Relaxed structures from a DFT study of BH3 adsorbed on fluorinated α-Al2O3(0001), with 15.3 bridging F per nm²

They can include metastable forms and reference structures, such as a clean host or a free molecule. Learned potentials proposed many of the starting structures, and made any amorphous part.

A slab (Al42BF42H3O42), relaxed in r2SCAN+rVV10 with the first 28 atoms held:
130
Lattice="12.5758 0 0 -6.2879 10.891 0 0 0 23" pbc="T T F"
F 10.91 0.639 5
F 1.387 1.123 5.001
F 3.873 1.349 5.001
F 6.419 2.195 5.001
F 9.472 2.679 5
F -0.618 2.905 5
F 1.928 3.751 5
F 4.981 4.235 5
F 7.466 4.461 5
F -2.563 5.307 5
F 0.489 5.791 5
F 2.975 6.017 5
F 5.521 6.863 5
F -4.002 7.347 5
F -1.516 7.573 5
F 1.03 8.419 5.001
F 4.082 8.903 5
F 6.568 9.129 5
F -3.462 9.975 5
F -0.409 10.459 5
F 2.077 10.684 5
Al 5.391 1.038 5.824
Al 0.899 2.593 5.824
Al 8.984 4.149 5.824
Al 4.492 5.705 5.824
Al 0.001 7.261 5.824
Al -4.49 8.817 5.824
Al 3.594 10.373 5.824
Al 2.696 0.519 6.153
Al 10.78 2.074 6.152
Al 6.289 3.631 6.152
Al 1.797 5.186 6.152
Al -2.694 6.742 6.152
Al 5.391 8.298 6.152
Al 0.899 9.854 6.152
O 4.28 0.076 7.066
O 6.778 0.556 7.066
O 9.605 0.924 7.066
O -0.211 1.632 7.066
O 2.287 2.113 7.067
O 5.114 2.48 7.066
O 7.873 3.188 7.065
O 10.371 3.668 7.065
O 0.623 4.036 7.067
O 3.381 4.743 7.066
O 5.88 5.223 7.066
O 8.707 5.591 7.065
O -1.11 6.3 7.065
O 1.389 6.78 7.066
O 4.215 7.147 7.066
O 6.975 7.855 7.065
O -3.103 8.335 7.065
O -0.276 8.703 7.066
O 2.483 9.412 7.066
O 4.982 9.891 7.066
O -4.768 10.259 7.066
Al 0.001 0 7.881
Al 8.086 1.556 7.881
Al 3.595 3.112 7.88
Al -0.898 4.668 7.88
Al 7.187 6.224 7.882
Al 2.696 7.78 7.881
Al -1.797 9.335 7.881
Al 5.392 1.036 8.425
Al 0.899 2.593 8.427
Al 8.983 4.149 8.426
Al 4.493 5.705 8.425
Al -0.001 7.263 8.424
Al -4.491 8.816 8.426
Al 3.594 10.372 8.426
O 8.362 0.112 9.241
O 11.189 0.482 9.241
O 1.113 0.961 9.242
O 3.87 1.667 9.24
O 6.698 2.038 9.241
O 9.198 2.516 9.241
O -0.621 3.225 9.241
O 2.208 3.596 9.247
O 4.704 4.073 9.244
O 7.463 4.78 9.241
O -2.286 5.149 9.241
O 0.212 5.63 9.238
O 2.972 6.334 9.242
O 5.799 6.705 9.241
O 8.299 7.184 9.241
O -1.52 7.892 9.241
O 1.308 8.261 9.241
O 3.807 8.739 9.241
O 6.565 9.448 9.241
O -3.184 9.817 9.241
O -0.684 10.296 9.241
Al 2.694 0.516 10.163
Al 10.78 2.074 10.163
Al 6.291 3.63 10.164
Al 1.789 5.191 10.152
Al -2.694 6.742 10.163
Al 5.391 8.298 10.163
Al 0.899 9.854 10.163
Al 0 0 10.477
Al 8.086 1.555 10.477
Al 3.598 3.101 10.474
Al -0.899 4.667 10.477
Al 7.187 6.223 10.478
Al 2.696 7.78 10.477
Al -1.796 9.335 10.477
F 7.056 0.401 11.31
F 9.601 1.241 11.31
F -0.485 1.469 11.31
F 2.563 1.956 11.309
F 5.112 2.793 11.306
F 7.602 3.025 11.309
F -1.926 3.512 11.311
F 0.621 4.353 11.303
F 3.114 4.581 11.32
F 6.157 5.067 11.309
F 8.702 5.909 11.31
F -1.382 6.136 11.309
F 1.668 6.62 11.306
F 4.211 7.464 11.307
F 6.702 7.692 11.31
F -2.825 8.18 11.31
F -0.281 9.021 11.31
F 2.21 9.247 11.31
F 5.258 9.736 11.309
F -4.773 10.576 11.31
F -2.282 10.804 11.309
B 3.26 4.736 13.624
H 4.065 5.611 13.565
H 3.622 3.601 13.674
H 2.104 4.992 13.745

A slab (Al42BF42H3O42), relaxed in r2SCAN+rVV10 with the first 28 atoms held:
130
Lattice="12.5758 0 0 -6.2879 10.891 0 0 0 23" pbc="T T F"
F 10.91 0.639 5
F 1.387 1.123 5.001
F 3.873 1.349 5.001
F 6.419 2.195 5.001
F 9.472 2.679 5
F -0.618 2.905 5
F 1.928 3.751 5
F 4.981 4.235 5
F 7.466 4.461 5
F -2.563 5.307 5
F 0.489 5.791 5
F 2.975 6.017 5
F 5.521 6.863 5
F -4.002 7.347 5
F -1.516 7.573 5
F 1.03 8.419 5.001
F 4.082 8.903 5
F 6.568 9.129 5
F -3.462 9.975 5
F -0.409 10.459 5
F 2.077 10.684 5
Al 5.391 1.038 5.824
Al 0.899 2.593 5.824
Al 8.984 4.149 5.824
Al 4.492 5.705 5.824
Al 0.001 7.261 5.824
Al -4.49 8.817 5.824
Al 3.594 10.373 5.824
Al 2.696 0.519 6.153
Al 10.78 2.074 6.152
Al 6.289 3.631 6.152
Al 1.797 5.186 6.151
Al -2.694 6.742 6.151
Al 5.391 8.298 6.152
Al 0.899 9.854 6.152
O 4.28 0.076 7.066
O 6.778 0.556 7.065
O 9.605 0.924 7.065
O -0.211 1.632 7.066
O 2.287 2.113 7.067
O 5.114 2.48 7.066
O 7.873 3.188 7.065
O 10.371 3.668 7.065
O 0.623 4.036 7.067
O 3.381 4.744 7.066
O 5.879 5.223 7.066
O 8.707 5.591 7.065
O -1.11 6.3 7.064
O 1.389 6.78 7.065
O 4.215 7.147 7.065
O 6.975 7.855 7.065
O -3.103 8.336 7.065
O -0.276 8.703 7.066
O 2.483 9.412 7.065
O 4.981 9.891 7.065
O -4.768 10.259 7.066
Al 0.001 0 7.881
Al 8.086 1.556 7.881
Al 3.595 3.112 7.879
Al -0.898 4.668 7.88
Al 7.187 6.224 7.881
Al 2.696 7.78 7.88
Al -1.796 9.335 7.881
Al 5.392 1.036 8.425
Al 0.9 2.593 8.426
Al 8.983 4.149 8.425
Al 4.493 5.705 8.425
Al 0 7.263 8.423
Al -4.491 8.816 8.425
Al 3.594 10.372 8.425
O 8.362 0.112 9.241
O 11.189 0.482 9.24
O 1.113 0.961 9.241
O 3.869 1.667 9.239
O 6.698 2.038 9.24
O 9.198 2.516 9.24
O -0.621 3.225 9.24
O 2.208 3.597 9.247
O 4.704 4.073 9.243
O 7.463 4.78 9.24
O -2.286 5.15 9.24
O 0.212 5.63 9.237
O 2.972 6.333 9.241
O 5.799 6.706 9.24
O 8.299 7.184 9.24
O -1.52 7.892 9.24
O 1.308 8.261 9.241
O 3.807 8.739 9.239
O 6.565 9.448 9.24
O -3.184 9.817 9.24
O -0.684 10.296 9.241
Al 2.694 0.516 10.162
Al 10.78 2.074 10.162
Al 6.291 3.63 10.162
Al 1.789 5.191 10.151
Al -2.694 6.742 10.162
Al 5.391 8.298 10.162
Al 0.899 9.854 10.162
Al 0 0 10.476
Al 8.086 1.555 10.476
Al 3.599 3.101 10.473
Al -0.899 4.667 10.476
Al 7.187 6.223 10.477
Al 2.696 7.78 10.477
Al -1.796 9.335 10.476
F 7.056 0.401 11.309
F 9.601 1.241 11.309
F -0.484 1.469 11.308
F 2.563 1.956 11.308
F 5.113 2.792 11.304
F 7.602 3.025 11.308
F -1.926 3.512 11.31
F 0.622 4.353 11.302
F 3.115 4.581 11.32
F 6.156 5.067 11.307
F 8.702 5.909 11.309
F -1.382 6.136 11.308
F 1.667 6.62 11.305
F 4.211 7.464 11.306
F 6.702 7.693 11.308
F -2.825 8.18 11.309
F -0.281 9.02 11.309
F 2.21 9.248 11.309
F 5.258 9.736 11.308
F -4.773 10.576 11.309
F -2.282 10.804 11.308
B 3.277 4.744 13.621
H 4.082 5.619 13.559
H 3.641 3.609 13.669
H 2.123 5.001 13.749

A slab (Al42BF42H3O42), relaxed in r2SCAN+rVV10 with the first 28 atoms held:
130
Lattice="12.5758 0 0 -6.2879 10.891 0 0 0 23" pbc="T T F"
F 10.91 0.639 5
F 1.387 1.123 5.001
F 3.873 1.349 5.001
F 6.419 2.195 5.001
F 9.472 2.679 5
F -0.618 2.905 5
F 1.928 3.751 5
F 4.981 4.235 5
F 7.466 4.461 5
F -2.563 5.307 5
F 0.489 5.791 5
F 2.975 6.017 5
F 5.521 6.863 5
F -4.002 7.347 5
F -1.516 7.573 5
F 1.03 8.419 5.001
F 4.082 8.903 5
F 6.568 9.129 5
F -3.462 9.975 5
F -0.409 10.459 5
F 2.077 10.684 5
Al 5.391 1.038 5.824
Al 0.899 2.593 5.824
Al 8.984 4.149 5.824
Al 4.492 5.705 5.824
Al 0.001 7.261 5.824
Al -4.49 8.817 5.824
Al 3.594 10.373 5.824
Al 2.696 0.519 6.153
Al 10.78 2.074 6.152
Al 6.289 3.631 6.153
Al 1.797 5.186 6.152
Al -2.694 6.742 6.152
Al 5.391 8.298 6.152
Al 0.899 9.854 6.152
O 4.28 0.076 7.066
O 6.778 0.556 7.066
O 9.605 0.924 7.066
O -0.211 1.632 7.066
O 2.287 2.113 7.067
O 5.114 2.48 7.066
O 7.873 3.188 7.066
O 10.371 3.668 7.065
O 0.623 4.036 7.067
O 3.381 4.743 7.066
O 5.88 5.223 7.066
O 8.707 5.591 7.065
O -1.11 6.3 7.065
O 1.389 6.78 7.066
O 4.215 7.147 7.066
O 6.975 7.855 7.066
O -3.103 8.336 7.065
O -0.277 8.704 7.066
O 2.483 9.412 7.066
O 4.982 9.891 7.066
O -4.768 10.259 7.066
Al 0.001 0 7.881
Al 8.086 1.556 7.881
Al 3.595 3.112 7.88
Al -0.898 4.668 7.88
Al 7.187 6.224 7.882
Al 2.696 7.78 7.881
Al -1.797 9.335 7.881
Al 5.392 1.036 8.425
Al 0.9 2.593 8.427
Al 8.983 4.149 8.426
Al 4.493 5.705 8.425
Al -0.001 7.263 8.424
Al -4.491 8.816 8.426
Al 3.594 10.372 8.426
O 8.362 0.112 9.242
O 11.189 0.482 9.241
O 1.113 0.961 9.242
O 3.87 1.667 9.24
O 6.698 2.038 9.241
O 9.198 2.516 9.241
O -0.621 3.225 9.241
O 2.208 3.596 9.247
O 4.704 4.073 9.244
O 7.463 4.78 9.241
O -2.286 5.15 9.241
O 0.212 5.63 9.238
O 2.972 6.334 9.242
O 5.799 6.706 9.241
O 8.299 7.184 9.241
O -1.52 7.892 9.241
O 1.308 8.261 9.242
O 3.807 8.739 9.241
O 6.565 9.448 9.241
O -3.184 9.817 9.241
O -0.684 10.296 9.242
Al 2.694 0.516 10.163
Al 10.78 2.074 10.163
Al 6.291 3.63 10.164
Al 1.789 5.191 10.152
Al -2.694 6.742 10.163
Al 5.391 8.298 10.163
Al 0.899 9.854 10.164
Al 0 0 10.477
Al 8.086 1.555 10.477
Al 3.598 3.102 10.474
Al -0.899 4.667 10.477
Al 7.186 6.223 10.478
Al 2.696 7.78 10.477
Al -1.796 9.335 10.477
F 7.056 0.401 11.31
F 9.601 1.241 11.31
F -0.485 1.469 11.31
F 2.564 1.956 11.309
F 5.112 2.793 11.306
F 7.602 3.025 11.309
F -1.926 3.512 11.311
F 0.621 4.354 11.303
F 3.115 4.581 11.32
F 6.157 5.067 11.309
F 8.702 5.909 11.31
F -1.382 6.136 11.309
F 1.667 6.621 11.306
F 4.211 7.464 11.307
F 6.702 7.692 11.31
F -2.825 8.18 11.31
F -0.281 9.021 11.31
F 2.21 9.248 11.31
F 5.258 9.736 11.309
F -4.773 10.576 11.31
F -2.282 10.804 11.31
B 3.275 4.746 13.622
H 4.076 5.624 13.557
H 3.643 3.612 13.673
H 2.119 4.998 13.749

A slab (Al42BF42H3O42), relaxed in r2SCAN+rVV10 with the first 28 atoms held:
130
Lattice="12.5758 0 0 -6.2879 10.891 0 0 0 23" pbc="T T F"
F 10.91 0.639 5
F 1.387 1.123 5.001
F 3.873 1.349 5.001
F 6.419 2.195 5.001
F 9.472 2.679 5
F -0.618 2.905 5
F 1.928 3.751 5
F 4.981 4.235 5
F 7.466 4.461 5
F -2.563 5.307 5
F 0.489 5.791 5
F 2.975 6.017 5
F 5.521 6.863 5
F -4.002 7.347 5
F -1.516 7.573 5
F 1.03 8.419 5.001
F 4.082 8.903 5
F 6.568 9.129 5
F -3.462 9.975 5
F -0.409 10.459 5
F 2.077 10.684 5
Al 5.391 1.038 5.824
Al 0.899 2.593 5.824
Al 8.984 4.149 5.824
Al 4.492 5.705 5.824
Al 0.001 7.261 5.824
Al -4.49 8.817 5.824
Al 3.594 10.373 5.824
Al 2.696 0.519 6.153
Al 10.78 2.075 6.152
Al 6.289 3.631 6.152
Al 1.797 5.186 6.152
Al -2.694 6.742 6.152
Al 5.39 8.298 6.152
Al 0.899 9.854 6.152
O 4.28 0.076 7.066
O 6.779 0.557 7.066
O 9.605 0.924 7.066
O -0.211 1.631 7.067
O 2.286 2.111 7.067
O 5.114 2.48 7.065
O 7.873 3.188 7.065
O 10.372 3.668 7.065
O 0.622 4.035 7.066
O 3.381 4.744 7.065
O 5.88 5.224 7.066
O 8.706 5.592 7.065
O -1.11 6.3 7.065
O 1.388 6.78 7.065
O 4.215 7.147 7.065
O 6.974 7.856 7.066
O -3.103 8.336 7.066
O -0.276 8.704 7.065
O 2.483 9.412 7.066
O 4.982 9.891 7.066
O -4.768 10.259 7.066
Al 8.086 1.557 7.881
Al 3.595 3.113 7.88
Al -0.897 4.668 7.881
Al 7.187 6.224 7.882
Al 2.695 7.779 7.881
Al -1.795 9.335 7.881
Al -6.288 10.89 7.88
Al 5.393 1.038 8.424
Al 0.899 2.593 8.427
Al 8.983 4.15 8.426
Al 4.492 5.705 8.426
Al 0.001 7.261 8.426
Al -4.491 8.816 8.425
Al 3.592 10.372 8.425
O 8.361 0.113 9.241
O 11.187 0.484 9.24
O 1.113 0.958 9.247
O 3.873 1.67 9.238
O 6.697 2.039 9.241
O 9.197 2.518 9.241
O -0.621 3.224 9.241
O 2.206 3.594 9.241
O 4.705 4.074 9.242
O 7.463 4.781 9.241
O -2.286 5.15 9.241
O 0.214 5.629 9.241
O 2.971 6.336 9.241
O 5.799 6.706 9.241
O 8.298 7.185 9.241
O -1.52 7.893 9.241
O 1.307 8.262 9.241
O 3.807 8.74 9.241
O 6.566 9.449 9.244
O -3.186 9.819 9.242
O -0.685 10.297 9.242
Al 2.703 0.524 10.152
Al 10.778 2.078 10.163
Al 6.289 3.631 10.163
Al 1.797 5.187 10.163
Al -2.695 6.742 10.163
Al 5.389 8.296 10.163
Al 0.899 9.854 10.163
Al 12.565 0.002 10.474
Al 8.085 1.556 10.477
Al 3.594 3.114 10.477
Al -0.898 4.669 10.477
Al 7.187 6.224 10.478
Al 2.695 7.779 10.477
Al -1.796 9.335 10.477
F 7.055 0.402 11.31
F 9.6 1.243 11.309
F -0.485 1.47 11.308
F 2.562 1.954 11.303
F 5.108 2.798 11.309
F 7.599 3.025 11.31
F -1.928 3.514 11.31
F 0.617 4.354 11.31
F 3.107 4.581 11.311
F 6.157 5.069 11.31
F 8.702 5.91 11.31
F -1.383 6.138 11.309
F 1.665 6.625 11.31
F 4.209 7.464 11.309
F 6.701 7.694 11.309
F -2.826 8.18 11.307
F -0.281 9.022 11.31
F 2.21 9.249 11.31
F 5.253 9.736 11.306
F -4.775 10.572 11.32
F -2.285 10.805 11.306
H -4.383 9.209 13.557
B -4.724 10.348 13.622
H -5.884 10.617 13.67
H 2.375 0.319 13.752
